Relaxed structures from a DFT study of Se on Si's site at the single Shockley stacking fault (4,2) on (0001) in SiC (P63mc)

They can include metastable forms and reference structures, such as a clean host or a free molecule. Learned potentials proposed many of the starting structures, and made any amorphous part.

A guest at one site (C144SeSi143), relaxed in r2SCAN:
288
Lattice="9.2357 -5.3322 0 0 10.6644 0 -1.5393 -0.8887 30.214" pbc="T T T"
Si 7.683 -2.641 0.008
Si 3.144 0.008 0.011
Si 9.231 0.007 0
Si 1.579 2.719 0.011
Si 1.554 7.975 0.008
Si 4.622 7.991 0
C 4.626 -2.664 1.897
C 7.708 -2.663 1.899
C 3.103 0.006 1.902
C 6.168 0 1.896
C 1.556 2.685 1.902
C 4.626 2.671 1.892
C 7.698 2.669 1.886
C 0.006 5.339 1.897
C 3.083 5.342 1.896
C 6.16 5.333 1.886
C 1.548 8.007 1.899
C 0.043 0.025 2.044
Si 6.164 -3.557 2.518
Si 4.637 -0.889 2.528
Si 7.705 -0.881 2.524
Si 3.093 1.786 2.526
Si 6.163 1.78 2.518
Si 4.623 4.447 2.518
Si 7.685 4.437 2.521
Si 1.549 4.46 2.528
Si 0.001 7.117 2.518
Si 3.09 7.113 2.524
Si 1.588 -0.893 2.554
Si 0.021 1.822 2.553
C 6.167 -3.552 4.408
C 1.56 -0.888 4.431
C 4.63 -0.886 4.416
C 7.706 -0.883 4.413
C 0.011 1.796 4.431
C 3.088 1.783 4.413
C 6.164 1.782 4.409
C 4.625 4.447 4.409
C 7.704 4.448 4.41
C 1.547 4.453 4.416
C 0.007 7.117 4.408
C 3.088 7.115 4.413
Si 7.704 -4.437 5.039
Si 6.168 -1.775 5.039
Si 1.551 0.896 5.046
Si 4.627 0.893 5.039
Si 7.704 0.895 5.037
Si 3.086 3.561 5.039
Si 6.162 3.558 5.038
Si 1.547 6.229 5.039
Si 4.627 6.224 5.037
Si 0.01 8.891 5.039
Si 3.096 -1.777 5.051
Si 0.009 3.57 5.051
C 7.703 -4.44 6.926
C 3.089 -1.775 6.934
C 6.165 -1.775 6.927
C 1.547 0.894 6.93
C 4.625 0.892 6.927
C 7.703 0.894 6.925
C 0.007 3.563 6.934
C 3.085 3.559 6.927
C 6.163 3.559 6.925
C 1.546 6.227 6.927
C 4.625 6.224 6.925
C 0.007 8.891 6.926
Si 4.627 -2.664 7.561
Si 7.704 -2.662 7.56
Si 0.007 0.004 7.558
Si 3.087 0.004 7.561
Si 6.164 0.004 7.558
Si 1.546 2.671 7.561
Si 4.624 2.67 7.558
Si 7.702 2.67 7.557
Si 0.006 5.339 7.561
Si 3.085 5.337 7.558
Si 6.164 5.336 7.557
Si 1.546 8.003 7.56
C 4.623 -2.664 9.453
C 7.701 -2.664 9.452
C 0.004 0.003 9.451
C 3.083 0.003 9.452
C 6.162 0.002 9.451
C 1.544 2.669 9.452
C 4.622 2.669 9.45
C 7.701 2.669 9.45
C 0.004 5.336 9.453
C 3.083 5.335 9.451
C 6.162 5.335 9.45
C 1.544 8.002 9.452
Si 7.7 -4.441 10.076
Si 3.083 -1.775 10.076
Si 6.162 -1.775 10.076
Si 1.543 0.891 10.076
Si 4.622 0.891 10.076
Si 7.7 0.892 10.076
Si 0.004 3.558 10.076
Si 3.083 3.558 10.076
Si 6.161 3.557 10.075
Si 1.543 6.224 10.076
Si 4.622 6.223 10.076
Si 0.004 8.89 10.076
C 7.698 -4.442 11.963
C 3.081 -1.776 11.963
C 6.159 -1.776 11.963
C 1.541 0.89 11.963
C 4.62 0.89 11.963
C 7.698 0.89 11.963
C 0.002 3.556 11.963
C 3.081 3.556 11.963
C 6.159 3.556 11.962
C 1.541 6.222 11.963
C 4.62 6.222 11.963
C 0.002 8.888 11.963
Si 6.158 -3.554 12.589
Si 1.541 -0.888 12.589
Si 4.619 -0.888 12.59
Si 7.698 -0.887 12.59
Si 0.001 1.778 12.589
Si 3.08 1.778 12.589
Si 6.158 1.779 12.59
Si 1.541 4.445 12.59
Si 4.619 4.444 12.59
Si 7.698 4.444 12.589
Si 0.001 7.111 12.589
Si 3.08 7.111 12.59
C 6.156 -3.555 14.477
C 1.538 -0.889 14.477
C 4.617 -0.889 14.477
C 7.696 -0.889 14.477
C -0.001 1.777 14.477
C 3.078 1.777 14.477
C 6.156 1.777 14.477
C 1.538 4.443 14.477
C 4.617 4.443 14.477
C 7.695 4.443 14.477
C -0.001 7.109 14.477
C 3.078 7.109 14.477
Si 4.617 -2.667 15.103
Si 7.695 -2.667 15.103
Si -0.001 -0.001 15.103
Si 3.077 -0.001 15.103
Si 6.156 0 15.103
Si 1.538 2.666 15.103
Si 4.617 2.666 15.103
Si 7.695 2.666 15.103
Si -0.001 5.332 15.103
Si 3.077 5.332 15.103
Si 6.156 5.332 15.103
Si 1.538 7.998 15.103
C 4.615 -2.668 16.989
C 7.693 -2.668 16.989
C -0.004 -0.002 16.989
C 3.075 -0.002 16.989
C 6.154 -0.002 16.99
C 1.536 2.664 16.989
C 4.614 2.664 16.99
C 7.693 2.664 16.99
C -0.004 5.331 16.989
C 3.075 5.33 16.99
C 6.154 5.33 16.99
C 1.536 7.996 16.989
Si 7.692 -4.445 17.621
Si 3.075 -1.78 17.62
Si 6.153 -1.779 17.621
Si 1.535 0.887 17.621
Si 4.614 0.887 17.621
Si 7.692 0.887 17.621
Si -0.004 3.553 17.62
Si 3.075 3.553 17.621
Si 6.153 3.553 17.621
Si 1.535 6.219 17.621
Si 4.614 6.219 17.621
Si -0.004 8.885 17.621
C 7.69 -4.447 19.513
C 3.072 -1.782 19.512
C 6.151 -1.781 19.513
C 1.533 0.885 19.513
C 4.611 0.885 19.513
C 7.69 0.886 19.514
C -0.007 3.552 19.512
C 3.072 3.551 19.513
C 6.151 3.551 19.513
C 1.533 6.217 19.513
C 4.612 6.217 19.514
C -0.006 8.884 19.513
Si 4.612 -2.67 20.138
Si 7.689 -2.669 20.138
Si -0.007 -0.004 20.138
Si 3.072 -0.005 20.136
Si 6.15 -0.004 20.137
Si 1.531 2.663 20.136
Si 4.611 2.662 20.138
Si 7.69 2.663 20.138
Si -0.007 5.329 20.138
Si 3.072 5.328 20.137
Si 6.151 5.329 20.138
Si 1.533 7.994 20.138
C 4.61 -2.671 22.024
C 7.687 -2.67 22.025
C -0.009 -0.005 22.024
C 3.069 -0.008 22.02
C 6.148 -0.005 22.023
C 1.528 2.662 22.02
C 4.608 2.661 22.024
C 7.688 2.662 22.024
C -0.008 5.328 22.024
C 3.07 5.327 22.023
C 6.149 5.327 22.024
C 1.531 7.992 22.025
Si 3.064 1.769 22.648
Si 6.148 -3.561 22.657
Si 1.53 -0.895 22.654
Si 4.609 -0.894 22.656
Si 7.687 -0.892 22.655
Si -0.01 1.772 22.654
Si 6.148 1.772 22.655
Si 1.53 4.439 22.656
Si 4.609 4.439 22.655
Si 7.687 4.438 22.657
Si -0.01 7.105 22.657
Si 3.071 7.104 22.655
C 1.527 -0.897 24.548
C 7.686 -0.891 24.548
C -0.014 1.771 24.548
C 3.055 1.764 24.533
C 6.145 1.772 24.547
C 4.607 4.436 24.547
C 3.071 7.102 24.548
C 6.147 -3.562 24.551
C 4.608 -0.895 24.55
C 1.529 4.438 24.55
C 7.686 4.437 24.551
C -0.012 7.105 24.551
Si 4.609 -2.673 25.176
Si 7.684 -2.667 25.168
Si -0.011 -0.006 25.172
Si 3.064 -0.008 25.171
Si 6.146 -0.003 25.176
Si 1.525 2.658 25.171
Si 4.59 2.65 25.153
Si 7.683 2.661 25.179
Si -0.01 5.328 25.176
Si 3.07 5.325 25.176
Si 6.146 5.323 25.179
Si 1.533 7.989 25.168
C 4.573 2.64 27.016
C 4.612 -2.674 27.064
C 7.685 -2.66 27.054
C -0.009 -0.005 27.067
C 3.062 -0.013 27.059
C 6.147 -0.001 27.065
C 1.519 2.659 27.059
C 7.682 2.667 27.074
C -0.01 5.331 27.064
C 3.072 5.324 27.065
C 6.15 5.32 27.074
C 1.539 7.986 27.054
Si 7.69 -4.432 27.663
Si 3.076 -1.787 27.692
Si 6.147 -1.777 27.691
Si 1.534 0.886 27.694
Si 4.596 0.877 27.688
Si 7.687 0.888 27.697
Si 3.058 3.542 27.688
Si 6.093 3.518 27.671
Si -0.009 3.558 27.692
Si 1.535 6.212 27.691
Si 4.613 6.214 27.697
Si 0.006 8.876 27.663
C 5.844 3.374 29.469
C 0.168 -1.828 29.552
C 3.103 -1.796 29.58
C 6.156 -1.77 29.58
C 4.584 0.834 29.577
C 1.542 0.891 29.584
C 7.69 0.899 29.587
C -1.499 1.06 29.551
C -0.004 3.586 29.58
C 3.014 3.554 29.577
C 1.545 6.217 29.58
C 4.623 6.21 29.587
Se -1.491 -0.86 30.208
Si 4.617 -0.908 30.211
Si 6.101 1.742 30.195
Si 3.079 1.778 30.204
Si 4.559 4.413 30.195
Si 1.522 4.452 30.211

A guest at one site (C144SeSi143), relaxed in r2SCAN:
288
Lattice="9.2357 -5.3322 0 0 10.6644 0 -1.5393 -0.8887 30.214" pbc="T T T"
Si 4.62 -2.666 -0.002
Si 3.122 0.027 -0.002
Si 7.692 2.631 0.003
Si 4.617 2.666 -0.002
Si 6.115 5.359 -0.002
Si 1.545 7.963 0.003
Se 0.001 10.124 0.17
C 4.621 -2.667 1.896
C 7.694 -2.663 1.889
C 3.078 0 1.895
C 6.155 -0.002 1.895
C 1.542 2.67 1.889
C 4.616 2.665 1.896
C 7.684 2.66 1.9
C 0 5.333 1.888
C 3.082 5.33 1.895
C 6.159 5.332 1.895
C 1.552 7.992 1.9
C 0 0 2.035
Si 6.162 -3.55 2.519
Si 4.623 -0.892 2.521
Si 7.697 -0.887 2.514
Si 0 1.822 2.523
Si 3.074 1.782 2.519
Si 6.148 1.77 2.525
Si 1.54 4.445 2.514
Si 4.614 4.44 2.521
Si 0 7.108 2.517
Si 3.089 7.102 2.525
Si 1.578 -0.915 2.571
Si 7.658 4.417 2.571
C 6.159 -3.556 4.41
C 1.548 -0.893 4.438
C 4.618 -0.89 4.412
C 7.697 -0.888 4.408
C 0 1.78 4.415
C 3.078 1.777 4.41
C 6.154 1.775 4.415
C 1.539 4.444 4.408
C 4.618 4.442 4.412
C 7.689 4.439 4.438
C 0 7.11 4.409
C 3.083 7.107 4.415
Si 7.695 -4.439 5.044
Si 6.16 -1.777 5.037
Si 1.541 0.893 5.044
Si 4.616 0.887 5.04
Si 7.696 0.887 5.037
Si 0 3.559 5.04
Si 3.077 3.555 5.037
Si 1.541 6.22 5.037
Si 4.621 6.219 5.04
Si 0 8.88 5.049
Si 3.089 -1.784 5.052
Si 6.147 3.548 5.052
C 7.697 -4.443 6.929
C 3.082 -1.78 6.934
C 6.158 -1.778 6.925
C 1.539 0.889 6.929
C 4.617 0.888 6.927
C 7.697 0.888 6.925
C 0 3.556 6.927
C 3.078 3.554 6.925
C 6.154 3.552 6.934
C 1.54 6.221 6.925
C 4.62 6.22 6.927
C 0 8.885 6.932
Si 4.621 -2.668 7.561
Si 7.697 -2.665 7.559
Si 0 0 7.56
Si 3.079 -0.001 7.561
Si 6.157 0 7.558
Si 1.539 2.667 7.559
Si 4.615 2.664 7.561
Si 7.696 2.664 7.561
Si 0 5.333 7.558
Si 3.079 5.332 7.558
Si 6.157 5.332 7.561
Si 1.541 7.996 7.561
C 4.619 -2.666 9.452
C 7.697 -2.665 9.451
C 0 0 9.452
C 3.079 0 9.452
C 6.157 0 9.45
C 1.539 2.667 9.451
C 4.617 2.666 9.452
C 7.696 2.666 9.452
C 0 5.333 9.451
C 3.079 5.332 9.45
C 6.158 5.332 9.452
C 1.54 7.998 9.452
Si 7.697 -4.443 10.077
Si 3.079 -1.777 10.077
Si 6.158 -1.777 10.077
Si 1.539 0.889 10.077
Si 4.618 0.889 10.077
Si 7.697 0.889 10.076
Si 0 3.556 10.076
Si 3.078 3.555 10.077
Si 6.157 3.555 10.077
Si 1.54 6.221 10.076
Si 4.618 6.221 10.077
Si 0 8.887 10.077
C 7.697 -4.442 11.963
C 3.079 -1.777 11.963
C 6.158 -1.776 11.963
C 1.54 0.89 11.963
C 4.618 0.889 11.963
C 7.697 0.889 11.963
C 0 3.556 11.962
C 3.079 3.556 11.963
C 6.157 3.556 11.963
C 1.54 6.222 11.963
C 4.618 6.222 11.963
C 0 8.888 11.963
Si 6.157 -3.554 12.59
Si 1.54 -0.888 12.59
Si 4.618 -0.888 12.59
Si 7.697 -0.888 12.59
Si 0 1.779 12.59
Si 3.079 1.778 12.59
Si 6.157 1.778 12.59
Si 1.539 4.445 12.59
Si 4.618 4.444 12.59
Si 7.697 4.445 12.59
Si 0 7.111 12.59
Si 3.079 7.111 12.59
C 6.157 -3.553 14.476
C 1.54 -0.887 14.476
C 4.618 -0.887 14.476
C 7.697 -0.887 14.476
C 0 1.779 14.476
C 3.079 1.779 14.476
C 6.157 1.779 14.476
C 1.54 4.445 14.476
C 4.618 4.445 14.476
C 7.697 4.445 14.476
C 0 7.111 14.476
C 3.079 7.111 14.476
Si 4.618 -2.664 15.103
Si 7.697 -2.664 15.103
Si 0 0.002 15.103
Si 3.079 0.002 15.103
Si 6.157 0.002 15.103
Si 1.54 2.668 15.103
Si 4.618 2.668 15.103
Si 7.697 2.668 15.103
Si 0 5.334 15.103
Si 3.079 5.334 15.103
Si 6.157 5.334 15.103
Si 1.54 8 15.103
C 4.618 -2.664 16.989
C 7.697 -2.664 16.989
C 0 0.002 16.989
C 3.079 0.002 16.989
C 6.157 0.002 16.989
C 1.54 2.668 16.989
C 4.618 2.668 16.989
C 7.697 2.668 16.989
C 0 5.335 16.989
C 3.079 5.335 16.989
C 6.157 5.335 16.989
C 1.54 8.001 16.989
Si 7.697 -4.441 17.62
Si 3.079 -1.775 17.62
Si 6.157 -1.775 17.62
Si 1.54 0.891 17.62
Si 4.618 0.891 17.62
Si 7.697 0.891 17.62
Si 0 3.557 17.62
Si 3.079 3.557 17.62
Si 6.157 3.557 17.62
Si 1.54 6.223 17.62
Si 4.618 6.223 17.62
Si 0 8.889 17.62
C 7.697 -4.44 19.512
C 3.079 -1.774 19.512
C 6.157 -1.774 19.512
C 1.54 0.892 19.512
C 4.618 0.892 19.512
C 7.697 0.892 19.512
C 0 3.558 19.512
C 3.079 3.558 19.512
C 6.157 3.558 19.512
C 1.54 6.224 19.512
C 4.618 6.224 19.512
C 0.001 8.89 19.512
Si 4.618 -2.663 20.136
Si 7.697 -2.663 20.136
Si 0.001 0.003 20.137
Si 3.079 0.003 20.137
Si 6.157 0.003 20.136
Si 1.54 2.67 20.136
Si 4.618 2.669 20.137
Si 7.697 2.669 20.137
Si 0.001 5.335 20.136
Si 3.079 5.335 20.137
Si 6.157 5.335 20.137
Si 1.54 8.001 20.137
C 4.618 -2.662 22.021
C 7.697 -2.661 22.021
C 0.001 0.004 22.022
C 3.079 0.003 22.022
C 6.157 0.004 22.022
C 1.54 2.67 22.021
C 4.618 2.669 22.023
C 7.697 2.67 22.022
C 0.001 5.336 22.022
C 3.079 5.335 22.022
C 6.157 5.336 22.022
C 1.54 8.002 22.023
Si 6.158 -3.55 22.653
Si 1.54 -0.885 22.655
Si 4.618 -0.885 22.655
Si 7.697 -0.883 22.654
Si 0 1.783 22.653
Si 3.077 1.78 22.653
Si 6.158 1.781 22.654
Si 1.54 4.447 22.655
Si 4.618 4.447 22.655
Si 7.697 4.448 22.654
Si 0.001 7.113 22.654
Si 3.081 7.112 22.653
C 6.158 -3.547 24.544
C 1.539 -0.885 24.547
C 4.618 -0.885 24.548
C 7.697 -0.88 24.543
C 0 1.785 24.544
C 3.075 1.779 24.545
C 6.157 1.782 24.546
C 1.541 4.447 24.548
C 4.62 4.447 24.547
C 7.697 4.449 24.545
C 0.001 7.114 24.546
C 3.083 7.111 24.545
Si 4.62 -2.662 25.174
Si 7.697 -2.657 25.171
Si -0.001 0.01 25.17
Si 3.078 0.002 25.174
Si 6.157 0.004 25.173
Si 1.538 2.67 25.174
Si 4.613 2.666 25.165
Si 7.697 2.671 25.167
Si 0.001 5.336 25.173
Si 3.081 5.335 25.174
Si 6.16 5.342 25.17
Si 1.545 7.998 25.165
C 7.697 -2.656 27.047
C 4.621 -2.664 27.063
C -0.001 0.012 27.055
C 3.077 0.001 27.062
C 6.156 0.004 27.059
C 1.538 2.668 27.063
C 4.609 2.66 27.051
C 7.697 2.674 27.062
C 0.003 5.337 27.059
C 3.082 5.333 27.062
C 6.159 5.344 27.054
C 1.55 7.993 27.051
Si 6.141 3.569 27.635
Si 0.017 8.901 27.635
Si 7.697 -4.432 27.713
Si 3.083 -1.776 27.688
Si 6.162 -1.775 27.691
Si 1.537 0.891 27.691
Si 4.616 0.885 27.691
Si 7.697 0.885 27.685
Si -0.004 3.557 27.691
Si 3.076 3.556 27.688
Si 1.542 6.218 27.69
Si 4.621 6.223 27.691
C 7.697 -4.356 29.547
C 6.007 3.5 29.503
C 0.151 8.832 29.503
C 3.088 -1.782 29.58
C 6.149 -1.769 29.58
C 1.539 0.897 29.582
C 4.604 0.873 29.581
C 7.697 0.874 29.566
C 3.07 3.55 29.58
C 0.01 3.564 29.58
C 1.554 6.205 29.581
C 4.619 6.23 29.582
Si 6.181 -3.56 30.196
Si 4.621 -0.894 30.209
Si -0.023 1.773 30.196
Si -1.539 4.432 30.199
Si 1.537 4.438 30.209
